Relaxed structures: amorphous Zr50N34Ta8W8

A learned potential made each cell by melting and quenching, and DFT then relaxed it at 0 K.

A cell of the glass, with its volume free (34 N, 8 Ta, 8 W and 50 Zr atoms), relaxed in r2SCAN:
100
Lattice="11.659 0 0 0 11.659 0 0 0 11.659" pbc="T T T"
Zr 0.655 4.146 0.013
W 1.557 0.667 0.09
Zr 2.488 6.922 0.169
N 9.588 11.4 0.314
Zr 9.184 4.08 0.382
W 3.541 4.435 0.398
Zr 4.587 0.509 0.509
Zr 7.566 10.755 0.548
N 7.673 5.622 0.859
Zr 8.198 7.695 0.905
N 10.867 5.448 1.023
N 0.575 10.833 0.993
N 4.292 7.995 1.179
Zr 10.827 1.249 1.315
Zr 5.423 6.098 1.372
Zr 10.374 9.971 1.843
Zr 7.213 1.741 1.943
W 5.002 3.126 1.863
Ta 2.377 2.136 2.074
N 9.176 2.977 2.233
Zr 5.826 9.234 2.344
N 8.235 9.465 2.341
N 6.121 11.433 2.272
Zr 0.03 6.964 2.522
Zr 11.023 4.1 2.94
Zr 8.017 4.95 2.934
Zr 3.152 7.892 2.953
Zr 1.535 10.92 2.962
Zr 2.559 4.976 3.13
N 10.965 0.175 3.264
N 3.888 3.077 3.52
Zr 4.625 0.614 3.72
N 4.324 6.098 3.724
Ta 9.498 1.701 3.823
Zr 9.105 7.899 3.915
N 10.029 5.826 3.954
Zr 7.722 10.963 4.031
N 2.418 0.919 4.056
N 1.593 6.781 4.249
Ta 6.104 7.012 4.168
N 1.049 3.815 4.277
Zr 0.486 1.793 4.597
Zr 5.372 4.331 4.621
Ta 4.284 9.354 4.982
Ta 1.203 8.626 5.118
Zr 10.716 10.958 5.242
Zr 2.891 2.831 5.364
N 8.958 9.682 5.398
Zr 7.134 1.957 5.548
Zr 0.188 5.516 5.508
N 8.964 0.795 5.643
Zr 3.355 6.557 5.897
Zr 8.849 5.382 5.977
N 5.24 7.765 6.024
Zr 7.151 8.831 6.157
Zr 2.295 11.201 6.18
W 5.467 11.314 6.346
N 0.286 0.765 6.484
N 2.793 8.76 6.461
N 0.349 9.701 6.651
Zr 10.092 8.658 6.908
Zr 10.321 2.507 6.957
N 10.626 4.727 7.344
Zr 6.261 6.219 7.257
N 8.233 7.309 7.399
N 6.486 1.099 7.544
Zr 8.382 11.406 7.519
Ta 4.174 4.113 7.625
W 1.591 1.957 7.698
N 6.429 10.074 7.74
W 4.328 1.594 7.786
Zr 4.443 8.962 7.917
Ta 11.646 11.151 8.105
Zr 7.15 3.134 8.171
Zr 1.411 8.377 8.226
Zr 1.074 4.772 8.54
Zr 9.936 6.49 8.639
N 5.869 4.79 8.879
N 10.231 0.467 9.092
Zr 7.453 8.66 9.215
W 9.903 3.864 9.277
Zr 6.072 11.518 9.442
Zr 2.798 11.271 9.514
Zr 4.165 6.017 9.612
W 11.646 1.856 9.799
N 2.933 8.624 9.764
N 4.448 1.269 9.908
N 8.01 10.658 9.865
Zr 2.879 2.752 10.114
N 8.076 3.466 10.214
Zr 7.442 5.661 10.266
Zr 9.968 9.92 10.28
Zr 8.74 1.264 10.407
N 2.246 5.028 10.428
N 8.969 7.589 10.407
Zr 5.914 2.915 10.761
Zr 4.741 8.826 10.997
Zr 1.155 9.317 11.295
N 6.763 0.969 11.445
Ta 10.781 7.02 11.379

A cell of the glass, with its volume free (34 N, 8 Ta, 8 W and 50 Zr atoms), relaxed in r2SCAN:
100
Lattice="11.649 0 0 0 11.649 0 0 0 11.649" pbc="T T T"
Zr 1.79 1.227 0.124
N 7.656 7.116 0.11
Zr 3.928 6.094 0.16
Zr 10.108 0.242 0.306
Zr 3.208 9.61 0.362
Zr 5.996 8.567 0.509
Zr 9.169 8.707 0.5
W 8.201 2.498 0.638
N 3.9 2.068 0.676
N 11.452 1.744 1.16
N 7.674 4.39 1.322
N 5.197 10.782 1.255
Zr 5.68 3.214 1.632
Zr 0.538 9.596 1.572
Zr 7.339 11.349 1.663
W 1.557 6.914 1.829
N 2.128 11.18 1.78
Zr 11.426 3.751 1.943
Zr 2.872 3.701 2.042
N 4.673 5.163 2.224
Zr 6.679 6.079 2.247
Zr 3.89 0.674 2.449
N 9.37 8.621 2.569
N 5.979 8.026 2.686
Zr 10.475 6.81 2.823
Zr 0.778 0.951 2.942
Zr 3.927 7.172 3.009
Ta 8.813 4.266 3.132
Ta 5.25 9.834 3.087
Zr 9.046 1.45 3.302
N 4.345 2.666 3.441
N 1.274 3.097 3.572
Ta 2.531 10.004 3.616
Zr 10.298 10.137 3.726
N 8.298 6.219 3.801
N 10.784 4.828 3.934
Zr 7.775 8.35 3.95
W 0.983 8.058 4.134
Ta 4.659 4.68 4.341
N 2.517 0.327 4.414
N 10.841 0.615 4.424
Zr 1.308 5.265 4.458
W 7.033 11.051 4.54
Ta 5.837 1.862 4.668
Zr 2.811 2.361 5.125
Zr 11.201 2.802 5.051
N 8.71 10.019 5.143
N 7.738 1.25 5.234
W 6.93 5.771 5.369
Zr 9.863 5.859 5.657
Zr 4.312 10.88 5.702
N 3.225 4.661 5.824
Zr 0.876 11.619 5.891
Zr 8.031 3.293 5.964
Zr 9.422 0.316 6.095
Zr 3.465 7.126 6.085
N 4.725 1.44 6.328
Ta 6.058 7.933 6.839
Zr 0.303 7.961 6.867
Zr 8.738 8.925 7.002
N 11.202 1.273 7.14
N 4.313 9.089 7.069
Zr 5.062 3.597 7.155
Zr 6.747 0.575 7.322
N 10.007 7.032 7.548
Zr 10.202 3.147 7.804
Zr 2.191 4.732 7.784
Zr 2.364 9.774 7.847
N 8.571 10.982 7.894
Zr 8.156 5.716 8.188
N 3.191 2.88 8.282
Zr 4.032 0.84 8.351
Zr 1.233 1.896 8.61
Zr 10.537 11.527 8.748
W 11.196 5.718 8.757
Ta 4.907 6.149 8.846
N 0.357 3.852 8.971
N 5.967 4.438 8.975
Zr 4.861 9.436 9.235
N 5.766 11.387 9.211
Zr 7.428 2.692 9.415
Ta 1.673 7.295 9.539
Zr 10.247 8.252 9.461
W 7.227 7.751 9.665
N 3.029 5.539 9.769
N 2.713 9.037 9.93
Zr 7.81 10.621 9.881
N 0.14 0.807 10.276
Zr 4.094 3.311 10.314
Zr 0.785 10.254 10.403
N 5.239 7.326 10.464
N 10.005 10.184 10.481
Zr 10.703 2.779 10.7
Zr 1.33 4.653 10.919
Zr 6.584 5.16 11.014
Zr 5.465 0.696 11.244
N 6.269 2.864 11.204
N 7.823 0.633 11.288
Zr 9.288 5.545 11.406
W 11.585 6.975 11.628

A cell of the glass, with its volume free (34 N, 8 Ta, 8 W and 50 Zr atoms), relaxed in r2SCAN:
100
Lattice="11.6316 0 0 0 11.6316 0 0 0 11.6316" pbc="T T T"
N 4.479 7.898 0.498
Ta 8.764 1.54 0.655
Zr 9.226 6.936 0.651
Zr 9.261 10.147 0.701
W 3.62 0.293 0.807
N 10.522 0.365 0.879
W 0.451 5.423 0.9
Ta 4.913 2.62 1.017
Zr 0.283 8.246 1.136
Zr 6.353 11.446 1.173
Zr 11.32 2.507 1.272
Zr 6.952 4.813 1.358
Zr 0.959 11.314 1.512
Zr 6.515 8.032 1.714
N 8.897 3.334 1.757
Zr 3.606 9.376 1.894
Zr 3.479 6.437 2.172
N 8.215 0.153 2.282
N 10.935 6.714 2.257
Zr 2.226 3.318 2.419
N 8.129 6.568 2.478
N 0.151 4.166 2.645
N 5.535 6.05 2.659
N 2.764 11.39 2.681
N 5.491 9.895 2.834
Zr 9.671 4.984 2.914
N 0.394 1.236 3.025
Zr 10.124 0.084 3.318
Zr 7.603 2.194 3.273
Zr 4.629 0.448 3.522
Zr 4.888 4.119 3.606
Zr 9.631 8.165 3.556
N 3.296 8.021 3.716
Zr 7.407 10.338 3.708
N 2.806 5.021 3.825
Zr 0.602 5.805 4.149
Zr 7.027 6.142 4.312
Zr 1.394 8.897 4.349
Zr 11.209 2.772 4.374
Zr 1.793 0.531 4.599
N 9.34 10.22 4.616
N 9.346 1.752 4.662
N 6.601 3.773 4.841
Zr 4.828 8.984 4.84
N 10.444 4.649 5.13
N 11.265 7.769 5.174
Ta 3.254 6.457 5.337
N 0.613 10.749 5.532
Zr 2.62 3.533 5.635
Ta 5.666 2.077 5.698
Zr 8.227 0.352 5.927
N 0.885 2.314 5.908
Zr 8.502 3.577 5.885
Zr 9.678 6.447 6.03
N 5.16 7.129 5.98
W 4.211 11.475 6.128
N 1.626 5.362 6.311
Zr 10.544 9.653 6.333
N 7.628 5.769 6.55
Zr 5.518 4.933 6.74
Zr 7.152 8.023 6.813
Zr 2.126 10.04 7.022
Zr 11.414 4.27 7.147
Zr 0.887 7.271 7.083
N 8.229 9.777 7.364
Zr 0.176 1.087 7.5
Zr 4.299 7.735 8.003
Zr 6.037 10.629 7.984
Zr 3.344 1.697 8.084
Ta 6.747 1.993 8.13
N 11.286 10.777 8.289
Ta 9.207 11.204 8.386
Zr 2.602 5.226 8.537
Zr 8.27 5.148 8.581
N 4.93 5.574 8.671
N 6.176 8.317 8.911
W 9.337 2.355 8.966
N 10.294 4.289 9.153
N 1.412 1.279 9.309
W 4.742 3.685 9.548
Zr 11.094 6.33 9.749
Zr 8.233 8.484 9.685
Zr 11.531 9.291 9.702
Zr 0.497 3.441 9.939
Zr 2.533 10.865 9.992
W 5.016 0.843 10.196
N 8.843 6.37 10.204
Ta 7.542 11.588 10.32
Zr 11.165 0.577 10.434
W 6.954 2.809 10.597
N 1.382 5.447 10.592
Zr 5.367 6.346 10.63
Zr 5.272 9.388 10.681
Zr 2.482 7.438 10.858
Ta 2.445 1.939 11.051
N 10.306 8.504 11.226
Zr 9.394 4.253 11.261
N 5.273 4.378 11.536
W 2.99 4.489 11.515
N 7.25 9.722 11.518

A cell of the glass, with its volume free (34 N, 8 Ta, 8 W and 50 Zr atoms), relaxed in r2SCAN:
100
Lattice="11.6521 0 0 0 11.6521 0 0 0 11.6521" pbc="T T T"
N 4.073 11.374 0.065
Zr 1.597 7.784 0.221
Zr 11.589 5.126 0.405
Zr 11.594 1.646 0.517
Zr 4.437 1.934 0.494
N 7.932 3.772 0.497
N 5.272 6.562 0.592
Zr 8.107 9.494 0.619
Zr 2.092 11.17 0.606
N 8.138 7.103 0.844
Zr 6.156 11.52 1.05
N 11.327 7.318 1.33
N 2.339 1.995 1.529
Zr 6.464 4.788 1.534
Zr 3.447 6.096 1.674
W 9.334 0.291 1.9
Zr 9.357 3.331 2.14
Zr 11.376 9.436 2.128
N 7.719 10.832 2.436
N 10.852 1.814 2.526
Zr 9.343 6.581 2.476
Zr 6.181 7.721 2.537
W 3.836 3.643 2.601
N 10.916 4.831 2.551
Zr 3.099 9.007 2.691
N 1.49 10.8 2.778
Zr 0.921 3.262 2.966
Zr 0.63 6.486 3.087
Zr 2.959 0.764 3.4
N 7.042 5.961 3.391
Zr 5.836 2.265 3.602
N 4.236 7.222 3.636
Ta 8.955 9.838 3.814
Zr 5.882 10.713 3.82
Zr 11.459 0.335 3.855
W 7.786 4.228 4.317
Ta 5.167 5.386 4.386
N 6.751 8.829 4.39
N 3.834 10.331 4.442
N 1.44 1.836 4.502
N 10.969 9.895 4.464
N 1.172 4.673 4.735
W 2.642 6.299 4.837
Zr 1.632 9.832 4.926
Zr 10.504 4.776 4.962
Zr 8.359 1.267 5.147
Ta 3.017 3.393 5.155
Zr 7.755 7.044 5.259
Zr 10.705 7.901 5.3
N 6.443 0.222 5.48
Zr 4.523 8.472 5.565
N 7.044 5.083 6.069
Ta 7.46 9.882 6.123
Zr 4.246 0.349 6.222
Zr 1.214 1.262 6.516
Zr 5.767 3.338 6.582
Zr 10.9 10.441 6.765
Zr 1.106 4.742 6.964
Ta 1.418 7.731 6.98
N 7.996 1.85 7.104
N 7.117 8.134 7.145
N 10.715 4.233 7.218
Ta 3.738 5.802 7.188
Zr 8.678 3.828 7.306
N 10.837 8.342 7.499
Ta 6.669 0.382 7.641
Ta 2.57 10.199 7.81
Zr 6.726 6.125 8.007
N 2.689 0.668 8.092
N 5.204 1.778 8.062
Zr 10.452 6.362 8.235
Zr 3.259 2.896 8.32
N 5.035 4.635 8.264
Zr 5.667 9.267 8.473
Zr 9.368 0.85 8.555
Zr 8.867 9.03 8.819
W 3.317 7.906 8.984
N 10.601 10.685 8.997
Zr 0.8 0.479 9.358
N 8.828 3.027 9.397
Zr 11.147 3.316 9.352
Zr 0.36 9.053 9.375
W 1.504 6.178 9.465
N 8.665 6.892 9.527
Zr 4.319 0.268 9.595
Zr 6.17 3.029 9.608
W 7.194 11.257 10.098
N 10.603 1.309 10.325
Zr 4.276 5.585 10.293
N 6.939 9.256 10.287
N 4.224 3.364 10.496
Zr 8.687 4.851 10.502
N 6.281 1.25 10.937
Zr 6.853 7.244 10.868
W 10.177 10.929 11.081
Zr 8.582 1.851 11.247
Zr 10.084 7.578 11.268
Zr 2.242 3.51 11.434
N 2.213 5.676 11.427
Zr 4.593 9.176 11.532

A cell of the glass, with its volume free (34 N, 8 Ta, 8 W and 50 Zr atoms), relaxed in r2SCAN:
100
Lattice="11.6803 0 0 0 11.6803 0 0 0 11.6803" pbc="T T T"
Zr 11.15 10.537 0.122
Zr 10.068 1.742 0.157
N 6.87 5.566 0.387
N 9.651 8.616 0.401
N 1.734 11.127 0.375
N 0.619 2.618 0.454
Zr 2.858 3.637 0.508
Ta 5.751 9.766 0.517
Zr 8.913 4.587 0.708
Zr 3.844 0.267 0.832
N 1.213 5.333 0.902
Zr 7.596 7.509 1.167
N 6.08 0.056 1.345
Zr 10.936 7.032 1.317
Zr 2.061 9.271 1.727
Zr 1.236 1.031 1.834
N 4.09 9.86 1.831
Zr 6.348 2.162 1.934
Zr 8.181 11.052 1.876
Zr 5.571 5.008 2.033
Zr 0.119 3.838 2.247
N 6.811 9.309 2.406
N 7.685 3.943 2.51
N 10.218 5.331 2.573
Zr 2.232 6.03 2.697
Zr 4.924 8.022 2.786
N 3.305 0.76 2.909
N 0.816 7.698 3.025
Zr 9.04 2.396 3.242
N 6.656 6.626 3.265
N 7.364 0.849 3.488
Zr 3.267 2.891 3.48
N 5.284 3.236 3.484
Ta 8.34 5.512 3.495
Zr 5.409 11.051 3.503
W 10.925 0.438 3.552
N 1.287 4.503 4.015
Zr 11.218 9.329 3.959
N 3.706 6.357 4.145
Zr 7.748 8.573 4.273
Zr 11.288 6.171 4.351
Zr 2.29 11.56 4.518
W 8.759 11.403 4.572
Zr 2.542 8.297 4.69
Zr 6.376 2.084 5.022
N 3.9 10.286 5.177
Zr 0.449 2.653 5.306
Zr 5.421 6.237 5.252
N 10.161 8.022 5.341
N 1.143 9.736 5.529
Zr 2.284 5.364 5.889
Ta 5.282 9.061 6.049
Zr 8.595 4.015 6.082
Ta 11.539 11.269 6.155
W 4.683 0.239 6.472
W 9.398 1.253 6.482
N 10.42 3.023 6.591
Ta 9.313 6.635 6.586
Zr 3.922 2.885 6.72
Zr 0.342 8.025 6.848
Ta 9.465 9.519 6.787
Zr 7.124 10.959 6.8
N 4.208 5.262 6.927
Ta 2.679 10.168 7.119
W 11.208 4.808 7.16
W 1.971 0.947 7.57
Zr 6.178 4.93 7.853
Zr 3.68 7.413 8.044
Zr 6.973 1.973 8.08
N 10.794 6.564 8.192
Zr 7.372 7.788 8.187
W 1.495 3.346 8.323
N 8.103 9.754 8.542
Zr 10.653 2.391 8.733
N 5.213 3.17 8.751
W 1.123 6.082 8.83
Zr 0.134 10.66 8.785
Zr 3.565 4.606 9.159
Zr 5.568 9.739 9.186
Zr 9.144 11.607 9.164
Zr 4.276 1.18 9.334
Zr 9.146 5.25 9.35
N 7.128 5.798 9.449
Zr 10.787 7.799 10.019
N 11.067 0.599 10.132
N 3.914 8.206 10.107
Zr 2.658 9.917 10.305
Zr 1.347 1.329 10.547
N 9.778 3.466 10.539
Zr 5.547 6.699 10.621
Ta 8.439 9.506 10.745
N 4.715 11.054 10.671
Zr 6.107 3.828 10.777
Zr 0.122 4.48 10.883
N 6.714 8.476 10.856
Zr 6.839 0.541 11.028
N 10.126 6.029 11.191
Zr 2.5 6.738 11.231
N 4.158 5.066 11.262
N 8.967 11.436 11.499

A cell of the glass, with its volume free (34 N, 8 Ta, 8 W and 50 Zr atoms), relaxed in r2SCAN:
100
Lattice="11.6538 0 0 0 11.6538 0 0 0 11.6538" pbc="T T T"
Zr 9.209 2.227 0.097
W 6.373 1.075 0.25
N 11.283 3.502 0.547
Zr 0.995 1.662 0.714
Ta 7.836 6.1 0.786
N 0.461 11.217 0.81
Zr 4.78 6.373 0.853
N 8.299 8.086 1.039
N 5.352 2.487 1.161
W 3.966 8.952 1.248
Zr 8.479 10.415 1.203
W 11.222 9.431 1.413
Zr 1.533 4.586 1.503
Zr 1.405 7.64 1.531
N 2.646 2.598 1.746
W 5.773 10.656 1.683
N 6.422 4.821 1.778
Zr 10.676 0.436 2.289
Zr 10.43 3.805 2.54
Zr 4.384 3.898 2.545
Zr 1.835 10.671 2.519
Zr 7.354 2.911 2.567
Zr 6.765 8.359 2.623
Zr 9.902 7.078 2.686
Zr 4.285 1.108 2.807
N 2.797 8.749 2.999
N 9.015 11.371 3.284
N 2.369 4.699 3.636
Zr 3.478 6.69 3.581
Zr 6.873 5.77 3.747
Zr 1.511 2.397 3.819
N 8.316 7.909 4.11
N 2.638 0.228 4.176
Zr 9.81 9.601 4.227
Zr 7.109 11.642 4.18
N 3.971 2.599 4.445
Zr 0.454 5.457 4.531
N 10.998 7.511 4.528
Zr 4.19 9.824 4.477
N 7.93 2.215 4.645
N 11.108 3.416 4.602
Zr 1.253 8.387 4.63
Zr 9.992 1.342 4.869
Ta 5.946 2.906 5.093
Zr 1.005 11.116 5.521
Zr 8.956 4.195 5.614
Zr 3.272 4.296 5.627
Zr 7.017 8.317 5.8
Zr 3.706 1.018 6.005
N 7.813 6.095 6.132
N 5.89 1.215 6.235
Zr 9.748 7.119 6.173
W 4.307 7.241 6.243
N 10.848 5.361 6.545
N 4.985 9.163 6.499
W 9.038 10.698 6.556
Ta 7.91 1.486 6.709
Ta 0.031 3.469 6.745
Ta 6.079 5.288 6.688
N 1.119 8.937 6.678
N 9.743 2.586 6.931
Zr 5.98 10.932 7.233
N 3.863 5.417 7.373
Zr 2.021 6.775 7.571
Zr 3.02 9.725 7.608
Zr 10.803 0.829 7.971
N 4.144 0.135 8.164
N 0.852 2.33 8.247
Zr 11.552 9.12 8.333
Ta 5.555 8.357 8.431
N 9.752 7.538 8.517
Ta 8.429 9.116 8.545
Zr 2.615 3.806 8.615
Zr 5.526 2.112 8.689
Ta 10.743 5.699 8.746
Zr 2.202 0.815 8.864
Zr 8.747 3.23 8.923
Zr 7.845 6.282 9.195
N 6.496 10.037 9.193
N 0.429 11.062 9.2
N 1.83 8.463 9.284
Zr 4.764 5.793 9.356
Zr 7.838 0.129 9.667
N 9.904 1.466 9.784
N 4.557 3.705 9.886
Zr 11.63 3.134 10.045
N 7.296 2.24 10.324
W 3.616 8.267 10.284
Zr 4.658 11.035 10.272
Zr 1.304 6.557 10.357
N 8.763 9.922 10.556
Zr 10.588 11.238 10.818
N 2.717 0.431 10.925
N 6.405 6.113 10.938
Zr 1.676 10.174 10.894
Zr 9.883 8.007 11.066
Zr 6.686 8.691 11.103
Zr 3.632 2.375 11.343
Zr 6.302 3.898 11.278
W 10.051 5.04 11.32
